Relaxed point defects in Zr2Ti3Si4 (Pnma)

Each is one defect in a periodic cell, named by the atoms that it adds and removes. Nearby atoms may have rearranged, and its site needn't be the most stable one. Unless it was free, the lattice is the bulk crystal's, which may come from another functional.

One Zr vacancy (Si32Ti24Zr15), relaxed in r2SCAN:
71
Lattice="-6.6506 0 6.7976 13.3012 0 0 0 12.9195 0" pbc="T T T"
Ti 2.24 3.23 0.03
Ti 8.883 3.227 0.019
Si 8.79 0.525 0.19
Si 2.192 0.493 0.258
Si 2.215 5.949 0.262
Si 8.87 5.956 0.26
Si -0.267 3.227 0.809
Si 6.415 3.213 0.797
Si 1.966 9.678 0.896
Si 8.627 9.695 0.903
Ti 4.425 1.612 1.133
Ti 11.037 1.621 1.187
Ti 4.422 4.823 1.159
Ti 11.056 4.841 1.177
Zr -0.009 7.708 1.188
Zr 6.647 7.711 1.188
Zr -0.006 11.668 1.177
Zr 6.62 11.672 1.176
Ti 1.079 1.628 2.205
Ti 7.752 1.623 2.232
Ti 1.083 4.828 2.226
Ti 7.719 4.834 2.22
Zr 3.324 7.705 2.218
Zr 9.971 7.713 2.218
Zr 3.287 11.661 2.235
Zr 9.978 11.688 2.213
Si -1.347 9.703 2.515
Si 5.301 9.694 2.507
Si 3.065 3.23 2.583
Si 9.717 3.244 2.588
Si 5.534 0.508 3.129
Si 5.533 5.949 3.14
Si -1.114 5.962 3.14
Si -1.086 0.515 3.164
Ti -1.089 3.233 3.367
Ti 5.559 3.228 3.367
Ti 1.094 9.694 3.432
Ti 7.742 9.689 3.431
Si 1.122 6.971 3.653
Si 7.77 6.966 3.659
Si 1.111 12.435 3.687
Si 7.768 12.412 3.655
Si -3.057 9.701 4.22
Si 3.597 9.678 4.216
Si 1.321 3.185 4.326
Si 8.01 3.23 4.294
Zr -3.306 1.248 4.59
Zr 3.322 1.246 4.573
Zr -3.318 5.217 4.586
Zr 3.331 5.208 4.577
Ti -1.07 8.095 4.583
Ti 5.578 8.08 4.573
Ti -1.079 11.324 4.607
Ti 5.57 11.297 4.581
Zr 6.654 1.247 5.609
Zr 0.017 5.247 5.614
Zr 6.66 5.205 5.614
Ti -4.396 8.084 5.622
Ti 2.25 8.088 5.624
Ti -4.436 11.281 5.62
Ti 2.278 11.275 5.615
Si -1.931 3.214 5.88
Si 4.679 3.227 5.897
Si 0.27 9.699 5.989
Si 6.904 9.68 5.981
Si -2.202 6.962 6.542
Si 4.44 6.968 6.538
Si 4.433 12.424 6.545
Si -2.303 12.348 6.569
Ti -2.236 9.675 6.775
Ti 4.417 9.693 6.778

One Ti vacancy (Si32Ti23Zr16), relaxed in r2SCAN:
71
Lattice="-6.6506 0 6.7976 13.3012 0 0 0 12.9195 0" pbc="T T T"
Ti 2.228 3.226 0.016
Ti 8.888 3.225 0.024
Si 8.848 0.499 0.264
Si 8.869 5.945 0.258
Si 2.195 5.957 0.261
Si 2.202 0.582 0.372
Si 6.391 3.243 0.813
Si -0.207 3.094 0.877
Si 1.974 9.686 0.896
Si 8.629 9.699 0.887
Ti 4.438 1.627 1.16
Ti 11.003 1.618 1.18
Ti 4.374 4.815 1.189
Ti 11.077 4.81 1.175
Zr -0.011 7.705 1.181
Zr 6.654 7.705 1.178
Zr -0.012 11.664 1.182
Zr 6.643 11.677 1.174
Ti 7.72 1.629 2.222
Ti 1.065 4.805 2.215
Ti 7.722 4.835 2.223
Zr 3.318 7.705 2.219
Zr 9.975 7.709 2.218
Zr 3.332 11.657 2.21
Zr 9.969 11.676 2.22
Si -1.347 9.694 2.501
Si 5.305 9.681 2.503
Si 3.012 3.17 2.56
Si 9.708 3.237 2.592
Si -1.097 0.549 3.11
Si 5.527 0.493 3.135
Si 5.532 5.945 3.143
Si -1.113 5.953 3.141
Ti -1.107 3.224 3.372
Ti 5.544 3.222 3.377
Ti 1.091 9.686 3.42
Ti 7.747 9.692 3.426
Si 1.115 12.458 3.59
Si 1.115 6.952 3.654
Si 7.769 6.968 3.661
Si 7.772 12.413 3.662
Si -3.054 9.707 4.226
Si 3.586 9.692 4.214
Si 1.338 3.178 4.269
Si 7.997 3.231 4.296
Zr -3.307 1.239 4.583
Zr 3.349 1.262 4.615
Zr -3.323 5.229 4.578
Zr 3.327 5.189 4.577
Ti -1.073 8.088 4.575
Ti 5.575 8.082 4.577
Ti -1.051 11.32 4.554
Ti 5.581 11.287 4.573
Zr -0.011 1.24 5.646
Zr 6.668 1.232 5.594
Zr 0.014 5.206 5.61
Zr 6.651 5.209 5.622
Ti -4.393 8.086 5.623
Ti 2.252 8.082 5.615
Ti -4.416 11.319 5.647
Ti 2.23 11.327 5.577
Si -1.979 3.241 5.899
Si 4.706 3.227 5.92
Si 0.269 9.696 5.975
Si 6.917 9.69 5.985
Si -2.206 6.961 6.545
Si 4.443 6.956 6.538
Si -2.225 12.406 6.532
Si 4.443 12.416 6.527
Ti -2.23 9.693 6.771
Ti 4.42 9.69 6.765

One Si vacancy (Si31Ti24Zr16, net moment 1.3 μB), relaxed in r2SCAN:
71
Lattice="-6.6506 0 6.7976 13.3012 0 0 0 12.9195 0" pbc="T T T"
Ti 2.222 3.217 0.041
Ti 8.883 3.241 0.04
Si 8.839 0.519 0.213
Si 2.183 0.486 0.311
Si 2.205 5.951 0.265
Si 8.864 5.953 0.255
Si -0.258 3.19 0.845
Si 6.374 3.232 0.818
Si 1.973 9.697 0.906
Si 8.626 9.706 0.864
Ti 4.392 1.62 1.18
Ti 11.028 1.624 1.178
Ti 4.385 4.829 1.189
Ti 11.058 4.83 1.186
Zr -0.003 7.694 1.177
Zr 6.651 7.718 1.174
Zr -0.011 11.679 1.183
Zr 6.648 11.689 1.151
Ti 7.734 1.626 2.209
Ti 1.068 4.811 2.231
Ti 7.723 4.836 2.223
Zr 3.327 7.697 2.216
Zr 9.973 7.718 2.211
Zr 3.341 11.666 2.212
Zr 9.955 11.675 2.196
Ti 1.054 1.546 2.312
Si -1.333 9.7 2.498
Si 5.311 9.701 2.49
Si 3.041 3.208 2.585
Si 9.706 3.232 2.592
Si -1.154 0.511 3.147
Si 5.55 0.511 3.131
Si -1.117 5.948 3.147
Si 5.534 5.956 3.144
Ti -1.1 3.226 3.389
Ti 5.551 3.235 3.376
Ti 1.103 9.639 3.419
Ti 7.753 9.695 3.416
Si 7.771 12.415 3.648
Si 1.119 6.953 3.655
Si 7.769 6.974 3.652
Si -3.043 9.705 4.207
Si 3.588 9.694 4.197
Si 1.354 3.201 4.314
Si 7.99 3.23 4.296
Ti -1.048 11.334 4.547
Zr -3.347 1.25 4.596
Zr 3.41 1.29 4.612
Zr -3.325 5.214 4.582
Zr 3.33 5.199 4.581
Ti -1.074 8.081 4.571
Ti 5.579 8.095 4.576
Ti 5.573 11.301 4.567
Ti 2.248 11.325 5.537
Zr 6.66 1.241 5.624
Zr -0.037 1.262 5.631
Zr 0.006 5.205 5.619
Zr 6.66 5.215 5.625
Ti -4.392 8.091 5.615
Ti 2.256 8.086 5.613
Ti -4.399 11.294 5.614
Si -1.991 3.232 5.911
Si 4.692 3.243 5.921
Si 0.271 9.718 5.945
Si 6.921 9.698 5.985
Si -2.203 6.964 6.539
Si 4.443 6.965 6.537
Si -2.218 12.404 6.531
Si 4.446 12.409 6.535
Ti -2.226 9.696 6.765
Ti 4.425 9.699 6.755
